Relaxed point defects in K2SnO3 (Pnma)

Each is one defect in a periodic cell, named by the atoms that it adds and removes. Nearby atoms may have rearranged, and its site needn't be the most stable one. Unless it was free, the lattice is the bulk crystal's, which may come from another functional.

O in place of one Sn atom (K32O49Sn15, charge -3, atomic moments summing to 0.8 μB), loosely relaxed in r2SCAN:
96
Lattice="0 10.3409 -7.0352 0 -10.3409 -7.0352 -11.5118 0 -7.0352" pbc="T T T"
K -9.756 1.857 -18.756
K -7.002 0.98 -16.76
O -10.519 2.853 -16.507
Sn -7.288 -2.561 -16.4
O -11.497 6.387 -16.386
O -9.173 2.721 -16.263
O -11.477 -3.934 -15.981
O -5.817 -1.22 -15.895
O -8.63 -3.909 -15.58
O -8.666 -1.24 -15.574
Sn -10.157 -2.602 -15.121
K -4.302 0.867 -14.783
K -10.245 0.802 -14.713
O -6.599 2.503 -14.678
K -9.977 -6.228 -14.552
K -10.181 4.538 -14.568
O -10.624 7.323 -13.568
K -7.068 5.996 -13.353
K -6.912 -4.293 -13.348
O -4.615 -2.497 -13.299
K -1.455 -1.182 -13.314
K -7 -0.828 -13.265
O -10.586 -2.66 -13.236
Sn -1.432 2.482 -12.989
Sn -7.11 2.563 -12.815
O -5.453 -6.377 -12.464
O -0.365 0.887 -12.491
O -8.689 1.248 -12.468
O -3.101 1.207 -12.497
O -8.228 -6.391 -12.407
O -8.581 3.929 -12.361
O -2.92 3.898 -12.388
O -11.425 3.916 -12.218
O -5.747 3.93 -12.068
O -5.895 1.268 -11.797
Sn -10 2.595 -11.63
Sn -4.26 2.575 -11.568
K -9.89 -4.667 -11.443
K -4.156 -4.293 -11.352
O -7.564 -2.601 -11.431
K -9.925 -0.971 -11.368
O -1.902 -2.757 -11.252
K -4.267 6.043 -11.349
K -9.984 6.293 -11.313
O -7.534 7.61 -11.269
K -4.246 -0.869 -11.242
K -7.006 -6.15 -9.908
K -1.398 0.859 -9.919
K -1.373 4.15 -9.935
K -7.35 4.431 -9.855
O -4.334 -7.986 -9.831
K -1.29 -6.058 -9.759
O -3.596 2.51 -9.756
O -9.755 2.662 -9.723
Sn -1.548 7.722 -9.579
Sn -7.266 -2.63 -9.528
Sn -1.51 -2.624 -9.369
K -7.506 1.004 -9.387
O -5.715 -3.955 -9.085
O -5.854 -1.288 -8.898
O -5.728 6.457 -8.932
O -8.593 -4.002 -8.75
O -8.757 -1.342 -8.846
O -2.957 9.088 -8.825
O -2.967 -1.284 -8.697
O -0.11 -1.271 -8.737
O -2.813 6.439 -8.59
O -2.867 -3.951 -8.54
Sn -10.189 -2.694 -8.38
Sn -4.426 -2.632 -8.17
Sn -4.364 7.776 -8.177
O -6.3 2.963 -8.074
O -1.586 -7.789 -7.907
K -10.572 0.85 -7.869
K -4.431 0.9 -7.894
K -4.108 4.239 -7.867
K -4.189 -6.259 -7.809
O -1.075 2.565 -7.744
O -8.349 1.273 -6.757
O -4.888 -2.664 -6.3
K -7.343 -1.017 -6.279
K -1.409 -0.942 -6.266
Sn -7.023 2.667 -6.283
K -1.353 -4.366 -6.224
K -1.408 5.968 -6.24
Sn -1.346 2.534 -5.84
O -2.897 1.194 -5.48
O -0.079 -6.495 -5.369
O -5.824 1.255 -5.262
O -2.688 3.838 -5.073
O -0.008 1.214 -5.014
Sn -4.287 2.522 -4.712
O -2.126 -2.582 -4.383
K -4.401 -0.938 -4.364
K -1.719 0.866 -2.807
O -0.103 -1.302 -1.996

O in place of one Sn atom (K32O49Sn15, charge +1, atomic moments summing to 0.8 μB), loosely relaxed in r2SCAN:
96
Lattice="0 10.3409 -7.0352 0 -10.3409 -7.0352 -11.5118 0 -7.0352" pbc="T T T"
O -11.348 1.281 -19.046
O -10.27 2.095 -18.584
K -9.92 -0.935 -18.301
O -10.109 1.959 -17.286
K -7.277 0.834 -16.859
Sn -7.272 -2.59 -16.436
O -5.764 -1.24 -15.992
O -8.66 -3.928 -15.64
O -8.646 -1.254 -15.629
Sn -10.161 -2.599 -15.163
K -4.385 0.92 -14.873
O -6.984 2.607 -14.915
K -10.141 4.289 -14.824
K -10.142 -6.09 -14.711
K -10.144 0.829 -14.743
K -7.041 -4.196 -13.304
O -10.588 -2.565 -13.283
O -4.806 -2.56 -13.275
K -7.073 -0.896 -13.276
K -1.288 -0.872 -13.308
K -7.129 6.079 -13.28
O -10.521 7.772 -13.278
Sn -7.136 2.592 -12.979
Sn -7.079 -7.795 -12.942
Sn -1.342 2.724 -12.943
O -2.965 3.958 -12.653
O -8.498 -9.207 -12.472
O -8.644 3.924 -12.492
O -8.56 1.245 -12.375
O -8.419 -6.31 -12.345
O -5.629 1.262 -12.348
O -2.666 1.304 -12.322
O -5.75 -6.422 -12.151
O -11.448 1.255 -12.161
O -5.779 3.917 -12.164
O -11.499 3.934 -12.093
Sn -4.225 2.614 -11.72
Sn -9.979 2.599 -11.628
K -10.049 -4.3 -11.332
K -4.16 -4.244 -11.334
O -7.723 -2.59 -11.33
O -1.894 -2.526 -11.331
K -9.972 -0.918 -11.304
K -4.154 -0.871 -11.34
K -9.979 6.076 -11.288
K -4.249 6.083 -11.318
O -7.663 7.761 -11.293
O -3.835 -7.723 -9.795
K -7.242 -5.991 -9.83
K -7.284 0.905 -9.801
O -3.873 2.653 -9.821
K -7.305 4.276 -9.764
K -1.506 -6.107 -9.698
K -1.513 0.93 -9.72
O -9.579 2.626 -9.741
K -1.572 4.293 -9.736
Sn -7.285 -2.577 -9.452
Sn -1.51 -2.576 -9.438
Sn -1.517 7.766 -9.398
O -5.793 -3.912 -8.978
O -5.765 -1.242 -8.998
O -0.038 -3.93 -8.922
O -0.008 -1.249 -8.942
O -5.781 6.426 -8.909
O -0.031 6.421 -8.908
O -2.918 -3.922 -8.698
O -8.667 -3.929 -8.65
O -8.633 -1.247 -8.607
O -2.883 -1.242 -8.612
O -2.911 6.433 -8.614
O -2.886 9.11 -8.578
Sn -4.396 -2.582 -8.188
Sn -10.143 -2.58 -8.14
Sn -4.393 7.775 -8.127
K -4.501 -6.031 -7.855
K -4.399 0.911 -7.852
O -0.864 -7.877 -7.754
K -10.1 0.932 -7.767
O -6.735 2.553 -7.797
O -0.836 2.617 -7.786
K -4.452 4.289 -7.814
K -1.428 -4.165 -6.256
O -4.791 -2.614 -6.295
K -7.03 -0.997 -6.279
K -1.329 -0.891 -6.239
K -1.316 6.099 -6.231
Sn -1.321 2.607 -5.907
O -2.866 3.933 -5.481
O -2.818 1.266 -5.443
O -0.142 -6.286 -5.064
O -5.694 1.225 -5.125
Sn -4.205 2.591 -4.653
K -4.191 -0.92 -4.307
O -1.947 -2.54 -4.244
K -1.493 0.88 -2.747
O -0.008 -1.244 -1.892

K in place of one O atom (K33O47Sn16, charge +1), relaxed in r2SCAN:
96
Lattice="0 10.3409 -7.0352 0 -10.3409 -7.0352 -11.5118 0 -7.0352" pbc="T T T"
O -11.5 1.238 -19.165
K -9.933 -0.922 -18.463
K -7.191 0.865 -16.882
Sn -7.277 -2.58 -16.489
O -5.805 -1.239 -15.987
O -8.67 -1.207 -15.76
O -8.647 -3.885 -15.642
Sn -10.151 -2.538 -15.222
K -4.503 0.901 -14.873
K -10.105 -6.085 -14.791
O -6.939 2.588 -14.848
K -10.128 0.77 -14.604
K -10.092 4.429 -14.624
K -1.334 -0.952 -13.412
K -7.207 -0.904 -13.372
K -7.048 -4.278 -13.308
O -4.873 -2.631 -13.338
O -10.52 -2.393 -13.329
K -7.165 6.075 -13.328
O -10.555 7.602 -13.33
Sn -7.071 -7.747 -12.987
Sn -1.27 2.589 -13.026
Sn -7.133 2.585 -12.917
O -2.856 1.258 -12.695
O -2.834 3.924 -12.623
O -8.554 -9.085 -12.505
O -8.548 -6.406 -12.488
O -8.594 1.247 -12.374
O -8.593 3.929 -12.368
O -5.688 -6.412 -12.155
O -5.707 1.252 -12.195
O -5.699 3.908 -12.191
O -11.477 -6.418 -12.128
O -11.444 1.239 -11.87
Sn -4.175 2.576 -11.783
O -11.452 3.938 -11.816
Sn -9.879 -7.75 -11.481
Sn -9.93 2.589 -11.486
K -9.908 -4.221 -11.431
K -4.619 -1.041 -11.413
K -4.453 6.141 -11.416
K -4.203 -4.283 -11.331
O -7.583 -2.524 -11.329
O -2.008 -2.527 -11.252
O -7.655 7.73 -11.345
K -9.922 -0.883 -11.223
K -9.941 6.077 -11.234
K -1.942 0.057 -10.551
K -1.803 4.987 -10.406
O -3.573 2.546 -9.925
O -3.883 -7.759 -9.761
K -7.177 -6.02 -9.835
K -1.598 -6.079 -9.665
K -7.233 0.912 -9.725
K -0.92 2.441 -9.708
K -7.242 4.276 -9.739
O -9.362 2.576 -9.647
Sn -1.534 -2.672 -9.369
Sn -7.265 -2.575 -9.425
Sn -1.528 7.832 -9.396
O -0.03 -1.271 -9.066
O -0.002 6.46 -9.069
O -5.747 6.427 -9.017
O -5.786 -3.923 -8.946
O -0.028 -3.949 -8.854
O -5.754 -1.246 -8.942
O -8.654 -3.936 -8.701
O -2.956 9.146 -8.681
O -2.945 -3.982 -8.621
O -8.656 -1.261 -8.616
O -2.85 -1.321 -8.481
O -2.842 6.49 -8.496
Sn -10.151 -2.605 -8.182
Sn -4.413 7.769 -8.17
Sn -4.409 -2.604 -8.127
O -0.797 -7.737 -7.854
K -4.483 -6.086 -7.818
K -4.313 0.908 -7.817
O -6.517 2.605 -7.808
K -4.304 4.261 -7.831
K -10.12 0.922 -7.747
O -0.528 2.663 -7.426
K -1.3 -4.248 -6.341
O -4.882 -2.567 -6.262
K -7.059 -0.885 -6.266
K -1.324 -0.889 -6.162
K -1.325 6.046 -6.178
Sn -1.261 2.603 -5.651
O -2.792 1.258 -5.381
O -2.803 3.928 -5.368
O -5.686 1.246 -5.134
Sn -4.217 2.586 -4.63
K -4.203 -0.892 -4.301
O -1.983 -2.705 -4.239
K -1.583 0.933 -2.634
O -0.042 -1.209 -1.834

K in place of one O atom (K33O47Sn16, charge +3), loosely relaxed in r2SCAN:
96
Lattice="0 10.3409 -7.0352 0 -10.3409 -7.0352 -11.5118 0 -7.0352" pbc="T T T"
O -11.498 1.269 -18.633
K -10 -0.986 -18.401
K -7.196 0.766 -16.92
Sn -7.262 -2.556 -16.515
K -10.227 2.579 -16.401
O -5.77 -1.229 -16.004
O -8.67 -1.204 -15.753
O -8.63 -3.868 -15.706
Sn -10.152 -2.554 -15.251
K -10.007 -5.909 -15.096
O -7.65 2.585 -15.041
K -4.392 0.822 -14.897
K -10.204 0.435 -14.284
K -10.202 4.733 -14.287
K -7.095 -4.248 -13.351
O -10.536 -2.432 -13.358
O -10.536 7.603 -13.357
O -4.852 -2.599 -13.327
K -7.117 -0.967 -13.317
K -1.28 -0.91 -13.267
K -7.116 6.137 -13.317
Sn -7.275 2.585 -13.125
Sn -7.076 -7.755 -12.953
O -8.648 -9.089 -12.5
Sn -10.156 -7.755 -12.452
O -8.648 -6.421 -12.504
O -2.866 1.243 -12.517
O -5.768 1.264 -12.525
Sn -1.378 2.585 -12.497
O -5.768 3.907 -12.527
O -2.866 3.928 -12.516
O -8.615 1.24 -12.339
O -8.614 3.93 -12.339
O -5.728 -6.42 -12.154
O -11.511 3.922 -12.056
Sn -4.362 2.585 -11.847
O -11.497 -6.441 -11.594
Sn -10.001 2.585 -11.58
K -10 -4.185 -11.366
K -4.245 -4.224 -11.36
O -7.683 -2.644 -11.36
K -4.245 -0.914 -11.387
K -4.243 6.085 -11.386
O -7.683 7.814 -11.36
O -1.976 -2.554 -11.302
K -9.942 -0.941 -11.266
K -9.942 6.11 -11.267
K -7.196 -5.937 -9.884
K -7.208 0.914 -9.868
O -4.051 2.586 -9.938
K -7.206 4.255 -9.869
O -3.781 -7.755 -9.793
K -1.553 -5.985 -9.838
O -9.584 2.585 -9.713
K -1.742 0.841 -9.582
K -1.742 4.329 -9.58
Sn -7.263 -2.614 -9.48
Sn -1.539 -2.562 -9.421
Sn -1.54 7.732 -9.421
O -5.77 -3.941 -8.97
O -0.026 -3.905 -8.965
O -5.774 -1.263 -9.024
O -0.041 -1.222 -8.982
O -5.773 6.433 -9.025
O -0.041 6.392 -8.983
O -8.67 -3.967 -8.717
O -8.631 -1.301 -8.672
O -2.888 -3.92 -8.61
O -2.919 -1.248 -8.586
O -2.919 6.418 -8.586
O -2.889 9.092 -8.61
Sn -10.152 -2.616 -8.215
Sn -4.412 -2.586 -8.168
Sn -4.411 7.757 -8.169
K -10.01 0.738 -8.06
K -4.391 -5.991 -7.862
K -4.517 0.881 -7.827
O -6.76 2.585 -7.813
O -0.693 2.583 -7.76
K -4.517 4.29 -7.827
O -0.036 -7.754 -6.979
O -4.852 -2.573 -6.29
K -7.096 -0.923 -6.316
K -1.28 -4.26 -6.231
K -1.45 -0.97 -6.216
K -1.449 6.14 -6.216
Sn -1.321 2.585 -5.905
O -2.844 1.254 -5.489
O -2.844 3.916 -5.49
O -5.728 1.25 -5.12
O 0.001 1.249 -5.019
Sn -4.204 2.585 -4.658
O -1.976 -2.615 -4.267
K -4.246 -0.945 -4.325
K -1.555 0.814 -2.803
O -0.027 -1.266 -1.929

K in place of one O atom (K33O47Sn16, charge +2, atomic moments summing to 0.7 μB), loosely relaxed in r2SCAN:
96
Lattice="0 10.3409 -7.0352 0 -10.3409 -7.0352 -11.5118 0 -7.0352" pbc="T T T"
O -11.487 1.248 -19.173
K -9.93 -0.987 -18.46
K -7.183 0.845 -16.865
Sn -7.271 -2.581 -16.491
O -5.801 -1.241 -15.989
O -8.669 -1.2 -15.773
O -8.64 -3.877 -15.632
Sn -10.146 -2.529 -15.226
K -10.096 -6.044 -14.869
K -4.514 0.891 -14.872
O -6.992 2.59 -14.865
K -10.156 0.711 -14.517
K -10.122 4.49 -14.531
K -1.354 -0.983 -13.411
K -7.21 -0.907 -13.377
K -7.034 -4.262 -13.307
O -4.869 -2.634 -13.34
O -10.519 -2.367 -13.334
K -7.166 6.08 -13.33
O -10.557 7.577 -13.338
Sn -1.326 2.592 -13.05
Sn -7.024 -7.748 -12.964
Sn -7.142 2.586 -12.929
O -2.854 1.26 -12.693
O -2.834 3.925 -12.62
O -8.557 -9.085 -12.471
O -8.554 -6.417 -12.448
O -8.589 1.246 -12.361
O -8.585 3.931 -12.353
O -5.706 1.253 -12.212
O -5.697 3.908 -12.21
O -11.473 -6.426 -12.121
O -5.685 -6.412 -12.137
O -11.441 1.241 -11.868
Sn -4.194 2.576 -11.774
O -11.448 3.937 -11.818
Sn -9.936 -7.758 -11.717
Sn -9.925 2.589 -11.481
K -9.905 -4.162 -11.425
K -4.641 -1.051 -11.412
K -4.466 6.151 -11.414
K -4.192 -4.275 -11.324
O -7.583 -2.522 -11.329
O -2.008 -2.52 -11.25
O -7.656 7.728 -11.345
K -9.918 -0.876 -11.213
K -9.938 6.07 -11.226
K -1.961 0.049 -10.545
K -1.822 4.989 -10.393
O -3.562 2.545 -9.927
K -7.171 -6 -9.823
K -7.232 4.28 -9.754
O -3.871 -7.755 -9.744
K -1.591 -6.075 -9.669
K -7.226 0.908 -9.737
K -0.909 2.437 -9.702
O -9.36 2.576 -9.642
Sn -1.533 -2.671 -9.369
Sn -7.262 -2.574 -9.425
Sn -1.529 7.832 -9.396
O -0.027 -1.269 -9.08
O 0.001 6.459 -9.085
O -5.78 -3.919 -8.952
O -5.745 6.425 -9.011
O -5.755 -1.242 -8.935
O -0.025 -3.944 -8.848
O -8.653 -3.943 -8.712
O -2.953 9.15 -8.68
O -2.939 -3.983 -8.615
O -8.652 -1.268 -8.608
O -2.846 -1.321 -8.478
O -2.836 6.491 -8.488
Sn -10.149 -2.614 -8.188
Sn -4.409 7.769 -8.172
Sn -4.405 -2.603 -8.129
O -0.743 -7.733 -7.839
K -4.494 -6.069 -7.818
K -10.117 0.879 -7.825
K -4.306 0.9 -7.816
O -6.553 2.607 -7.797
K -4.299 4.27 -7.829
O -0.5 2.659 -7.424
K -1.311 -4.22 -6.341
O -4.877 -2.564 -6.263
K -7.042 -0.902 -6.268
K -1.342 6.052 -6.166
K -1.342 -0.898 -6.15
Sn -1.256 2.602 -5.655
O -2.791 1.258 -5.378
O -2.801 3.928 -5.368
O -5.684 1.247 -5.114
Sn -4.194 2.587 -4.613
K -4.195 -0.9 -4.293
O -1.986 -2.717 -4.236
K -1.579 0.932 -2.637
O -0.042 -1.213 -1.828

K in place of one Sn atom (K33O48Sn15, charge -3), loosely relaxed in r2SCAN:
96
Lattice="0 10.3409 -7.0352 0 -10.3409 -7.0352 -11.5118 0 -7.0352" pbc="T T T"
K -9.961 -0.714 -18.5
K -9.991 2.585 -18.295
K -7.204 0.978 -16.733
Sn -7.294 -2.591 -16.486
O -5.782 -1.256 -16.024
O -9.052 2.582 -16.011
O -8.693 -3.931 -15.719
O -8.644 -1.27 -15.65
Sn -10.173 -2.596 -15.228
K -4.253 0.938 -14.905
K -10.214 0.825 -14.745
K -10.213 4.341 -14.745
K -10.279 -6.125 -14.637
O -6.265 2.584 -14.632
K -7.008 -4.235 -13.313
O -10.606 -2.559 -13.344
O -4.737 -2.515 -13.327
K -1.503 -0.93 -13.327
K -7.06 -0.838 -13.309
K -7.058 6.005 -13.31
O -10.605 7.729 -13.342
Sn -7.155 -7.756 -13.009
Sn -7.127 2.584 -12.904
Sn -1.403 2.585 -12.91
O -8.425 -9.262 -12.721
O -8.425 -6.25 -12.72
O -3.048 1.248 -12.526
O -3.046 3.921 -12.523
O -8.638 1.244 -12.44
O -8.638 3.924 -12.439
O -5.666 -6.412 -12.165
O -0.298 1.051 -12.226
O -11.497 1.245 -12.141
O -11.497 3.923 -12.141
O -5.865 1.238 -11.929
O -5.865 3.93 -11.929
Sn -10.004 2.584 -11.65
Sn -4.316 2.584 -11.641
K -9.961 -4.457 -11.467
K -4.223 -4.29 -11.36
O -1.983 -2.637 -11.359
O -7.658 -2.536 -11.346
K -9.962 -0.931 -11.337
K -4.262 -0.863 -11.308
K -4.262 6.032 -11.308
K -9.961 6.099 -11.338
O -7.656 7.702 -11.346
O -3.726 -7.757 -9.863
K -1.491 -6.103 -9.792
K -1.546 0.9 -9.837
O -3.732 2.582 -9.787
K -1.546 4.268 -9.839
K -7.205 -6.152 -9.696
K -7.387 0.932 -9.657
O -9.677 2.583 -9.743
K -7.388 4.235 -9.657
Sn -7.294 -2.584 -9.451
Sn -1.526 -2.6 -9.487
Sn -1.527 7.767 -9.486
O -5.782 -3.918 -8.989
O -0.044 -3.936 -8.986
O -0.022 -1.271 -9.042
O -0.021 6.439 -9.04
O -5.794 -1.255 -8.931
O -5.794 6.422 -8.93
O -2.919 -3.934 -8.722
O -2.896 -1.266 -8.654
O -8.693 -1.243 -8.684
O -2.896 6.433 -8.654
O -2.92 9.101 -8.722
O -8.644 -3.903 -8.613
Sn -10.173 -2.578 -8.191
Sn -4.398 -2.605 -8.193
Sn -4.398 7.772 -8.193
K -4.252 -6.112 -7.868
O -1.138 -7.758 -7.815
K -4.396 0.922 -7.842
O -6.495 2.584 -7.824
O -0.962 2.583 -7.831
K -4.395 4.244 -7.842
K -10.28 0.951 -7.603
K -1.503 -4.242 -6.292
O -4.736 -2.658 -6.292
K -7.01 -0.939 -6.277
K -1.336 -0.898 -6.298
K -1.337 6.066 -6.297
Sn -1.347 2.584 -5.942
O -2.822 1.234 -5.497
O -2.822 3.934 -5.498
O -0.296 -6.223 -5.195
O -5.666 1.239 -5.131
Sn -4.222 2.584 -4.696
O -1.982 -2.535 -4.324
K -4.223 -0.883 -4.325
K -1.492 0.929 -2.758
O -0.045 -1.239 -1.949

K in place of one Sn atom (K33O48Sn15, charge -2, atomic moments summing to 0.8 μB), loosely relaxed in r2SCAN:
96
Lattice="0 10.3409 -7.0352 0 -10.3409 -7.0352 -11.5118 0 -7.0352" pbc="T T T"
K -10 -0.8 -18.493
K -10.011 2.584 -18.077
K -7.147 0.867 -16.915
Sn -7.299 -2.609 -16.492
O -5.787 -1.266 -16.043
O -8.819 2.583 -15.826
O -8.688 -3.943 -15.694
O -8.658 -1.271 -15.688
Sn -10.175 -2.602 -15.229
K -4.34 0.942 -14.895
O -6.559 2.584 -14.814
K -10.196 0.735 -14.674
K -10.197 4.432 -14.674
K -10.203 -6.137 -14.577
K -7.036 -4.248 -13.307
O -10.584 -2.518 -13.342
O -4.775 -2.531 -13.33
K -7.087 -0.87 -13.331
K -1.472 -0.899 -13.321
K -7.086 6.037 -13.33
O -10.584 7.687 -13.342
Sn -7.143 2.584 -12.964
Sn -7.164 -7.757 -12.947
Sn -1.353 2.583 -12.884
O -8.413 -9.248 -12.488
O -8.413 -6.266 -12.488
O -3.006 1.246 -12.532
O -3.006 3.921 -12.531
O -8.632 1.248 -12.441
O -8.632 3.919 -12.44
O -5.623 -6.413 -12.213
O -0.247 1.07 -12.153
O -11.483 1.246 -12.162
O -11.483 3.921 -12.162
O -5.829 1.239 -12.095
O -5.829 3.928 -12.095
Sn -4.298 2.584 -11.698
Sn -10.003 2.583 -11.638
K -10.001 -4.373 -11.458
K -4.184 -4.287 -11.376
O -1.974 -2.621 -11.348
O -7.679 -2.523 -11.348
K -9.976 -0.916 -11.31
K -4.266 -0.874 -11.334
K -4.265 6.043 -11.334
K -9.977 6.083 -11.311
O -7.679 7.69 -11.348
O -3.729 -7.758 -9.881
K -7.148 -6.04 -9.88
K -1.469 -6.114 -9.763
K -1.625 0.877 -9.829
O -3.848 2.584 -9.806
K -1.624 4.29 -9.829
K -7.371 0.93 -9.726
O -9.667 2.583 -9.736
K -7.371 4.238 -9.727
Sn -7.299 -2.564 -9.456
Sn -1.54 -2.604 -9.469
Sn -1.541 7.771 -9.469
O -5.788 -3.907 -9.008
O -0.052 -3.937 -8.962
O -0.033 -1.269 -9.024
O -0.034 6.437 -9.023
O -5.799 -1.242 -8.944
O -5.799 6.41 -8.945
O -8.658 -3.902 -8.652
O -2.931 -3.941 -8.702
O -8.689 -1.23 -8.659
O -2.931 9.109 -8.701
O -2.911 -1.266 -8.646
O -2.911 6.432 -8.647
Sn -10.175 -2.571 -8.194
Sn -4.41 -2.6 -8.191
Sn -4.41 7.767 -8.191
K -4.339 -6.116 -7.86
O -0.793 2.583 -7.883
O -1.056 -7.757 -7.783
K -4.477 0.92 -7.833
O -6.661 2.584 -7.807
K -4.477 4.247 -7.833
K -10.204 0.964 -7.542
K -1.473 -4.274 -6.286
O -4.775 -2.642 -6.294
K -7.036 -0.925 -6.271
K -1.351 -0.924 -6.29
K -1.352 6.091 -6.29
Sn -1.306 2.583 -6.008
O -2.792 1.246 -5.566
O -2.792 3.921 -5.566
O -5.623 1.24 -5.178
O -0.247 -6.243 -5.119
Sn -4.179 2.584 -4.731
O -1.973 -2.552 -4.313
K -4.184 -0.885 -4.34
K -1.469 0.941 -2.728
O -0.052 -1.237 -1.927

Sn in place of one O atom (K32O47Sn17, charge +2), loosely relaxed in r2SCAN:
96
Lattice="0 10.3409 -7.0352 0 -10.3409 -7.0352 -11.5118 0 -7.0352" pbc="T T T"
O -11.252 1.388 -19.433
K -9.632 -0.811 -18.272
Sn -9.973 2.658 -18.33
K -7.07 0.933 -16.725
Sn -7.262 -2.615 -16.456
O -11.478 -1.324 -16.149
O -5.755 -1.271 -15.992
O -8.619 -1.236 -15.68
O -8.656 -3.924 -15.616
Sn -10.116 -2.583 -15.165
K -4.32 0.978 -14.907
K -10.055 4.377 -14.867
K -10.193 0.773 -14.828
O -6.664 2.773 -14.812
K -10.216 -6.082 -14.705
K -1.1 0.022 -14.366
K -7.106 -4.256 -13.274
O -4.773 -2.643 -13.314
O -10.521 -2.383 -13.29
K -7.07 -0.947 -13.3
K -7.002 6.063 -13.265
O -10.725 8.125 -13.332
Sn -7.037 2.62 -12.919
Sn -7.145 -7.707 -12.817
Sn -1.262 2.697 -12.829
O -11.473 3.945 -12.502
O -8.569 3.978 -12.507
O -2.712 1.209 -12.443
O -11.414 1.288 -12.377
O -8.526 1.304 -12.446
O -8.633 -6.377 -12.343
O -5.624 1.178 -12.305
O -5.712 -6.367 -12.182
O -2.868 3.89 -12.217
O -8.457 -9.052 -12.097
O -11.5 -6.303 -11.998
K -0.929 -0.919 -11.792
Sn -9.979 2.654 -11.799
O -5.723 3.788 -11.821
Sn -4.169 2.44 -11.637
K -4.263 -1.012 -11.374
K -4.279 6.139 -11.365
K -10.066 6.168 -11.408
K -4.335 -4.288 -11.289
K -9.965 -4.139 -11.335
O -7.612 -2.589 -11.253
K -9.839 -0.8 -11.332
O -7.714 7.658 -11.3
O -2.056 -3.036 -11.026
K -7.214 0.937 -9.86
O -9.882 2.689 -9.872
O -3.744 -7.565 -9.83
K -1.454 -5.971 -9.832
K -7.11 -5.903 -9.787
K -1.519 4.376 -9.77
O -3.739 2.106 -9.703
K -7.477 4.281 -9.715
Sn -1.522 7.719 -9.468
Sn -7.269 -2.516 -9.355
Sn -1.953 0.98 -9.443
O -11.475 -1.263 -9.251
Sn -1.522 -2.653 -9.211
O -5.749 -1.16 -8.985
O -5.794 6.385 -8.942
O -5.757 -3.829 -8.813
O -0.039 6.446 -8.805
O -0.036 -3.968 -8.72
O -2.932 6.385 -8.688
O -2.879 9.071 -8.667
O -8.631 -1.151 -8.593
O -2.836 -1.047 -8.602
O -8.668 -3.819 -8.526
O -2.903 -3.751 -8.211
Sn -4.389 7.724 -8.167
Sn -10.181 -2.459 -8.15
Sn -4.432 -2.434 -8.047
O -1.242 2.235 -7.958
K -4.524 4.22 -7.903
O -1.2 -7.608 -7.737
K -4.209 -6.059 -7.743
K -9.656 1.161 -7.667
O -6.939 2.492 -7.717
K -4.691 0.827 -7.527
K -1.498 6.198 -6.291
K -1.254 -4.296 -6.155
O -4.899 -2.298 -6.187
K -1.339 -0.955 -6.116
K -7.14 -0.871 -6.143
Sn -1.381 2.564 -6.013
O -2.878 3.908 -5.679
O -2.782 1.252 -5.342
O -5.662 1.307 -5.065
Sn -4.195 2.652 -4.665
O -1.986 -2.688 -4.297
K -4.15 -0.831 -4.185
K -1.324 1.136 -2.96

Sn in place of one O atom (K32O47Sn17, charge +4), loosely relaxed in r2SCAN:
96
Lattice="0 10.3409 -7.0352 0 -10.3409 -7.0352 -11.5118 0 -7.0352" pbc="T T T"
K -9.995 -1.024 -18.34
O -11.442 1.343 -18.16
O -11.438 3.825 -18.156
K -7.263 0.813 -16.894
Sn -7.248 -2.59 -16.545
Sn -10.865 2.579 -16.467
O -5.795 -1.198 -16.062
O -8.659 -1.296 -15.773
O -8.608 -3.95 -15.742
Sn -10.137 -2.661 -15.256
K -9.933 -6.035 -15.088
K -4.466 0.939 -14.968
O -6.965 2.586 -14.936
K -10.018 0.311 -14.364
K -10.017 4.855 -14.37
O -11.427 -7.754 -13.663
O -10.502 -2.537 -13.359
K -7.074 -0.925 -13.351
O -10.506 7.709 -13.358
K -7.12 -4.196 -13.325
O -4.893 -2.541 -13.34
K -1.345 -0.939 -13.305
K -7.073 6.094 -13.349
Sn -7.055 -7.755 -12.958
Sn -7.149 2.585 -13.012
O -11.504 1.255 -12.454
O -11.503 3.915 -12.457
O -8.611 -9.11 -12.412
O -8.611 -6.399 -12.413
O -5.701 1.246 -12.319
O -2.779 1.232 -12.344
O -8.578 1.255 -12.331
Sn -1.339 2.585 -12.267
O -8.578 3.915 -12.332
O -5.701 3.924 -12.32
O -2.777 3.94 -12.34
Sn -10.031 -7.754 -12.196
O -5.695 -6.42 -12.224
Sn -10.058 2.585 -11.771
Sn -4.315 2.585 -11.691
K -4.218 -4.244 -11.399
O -7.694 -2.544 -11.383
K -4.295 -0.98 -11.396
K -4.292 6.15 -11.394
O -7.695 7.715 -11.384
K -9.996 -4.146 -11.304
O -1.97 -2.538 -11.277
K -9.951 -0.927 -11.305
K -9.951 6.097 -11.308
K -1.423 -6.059 -9.981
O -3.635 -7.755 -9.932
K -7.263 -5.982 -9.86
K -7.169 0.845 -9.892
O -10.307 2.586 -9.872
K -7.169 4.325 -9.892
O -4.003 2.584 -9.789
K -2.021 0.58 -9.667
K -2.017 4.587 -9.664
Sn -7.248 -2.58 -9.509
Sn -1.536 -2.671 -9.397
Sn -1.538 7.842 -9.396
O -5.795 -3.973 -9.026
O -0.017 -4.013 -8.959
O -5.725 -1.295 -9.028
O -0.039 -1.322 -8.959
O -5.725 6.465 -9.03
O -0.04 6.493 -8.958
O -2.912 -4.048 -8.663
O -8.658 -3.874 -8.735
O -8.608 -1.221 -8.705
O -2.913 9.219 -8.662
O -2.886 -1.397 -8.459
O -2.888 6.567 -8.462
Sn -4.417 -2.69 -8.171
Sn -10.137 -2.51 -8.219
O -0.933 2.582 -8.181
Sn -4.418 7.86 -8.172
K -9.933 0.865 -8.052
K -4.466 -6.109 -7.933
K -4.582 0.807 -7.804
O -7.023 2.585 -7.846
K -4.582 4.364 -7.804
K -1.346 -4.229 -6.271
O -4.891 -2.632 -6.303
K -7.119 -0.974 -6.289
K -1.383 -1.011 -6.233
Sn -1.35 2.585 -6.165
K -1.384 6.182 -6.233
O -2.834 1.261 -5.699
O -2.833 3.909 -5.699
O -5.695 1.25 -5.188
Sn -4.157 2.585 -4.763
K -4.216 -0.925 -4.363
O -1.967 -2.63 -4.242
K -1.425 0.887 -2.946
O -0.017 -1.158 -1.922
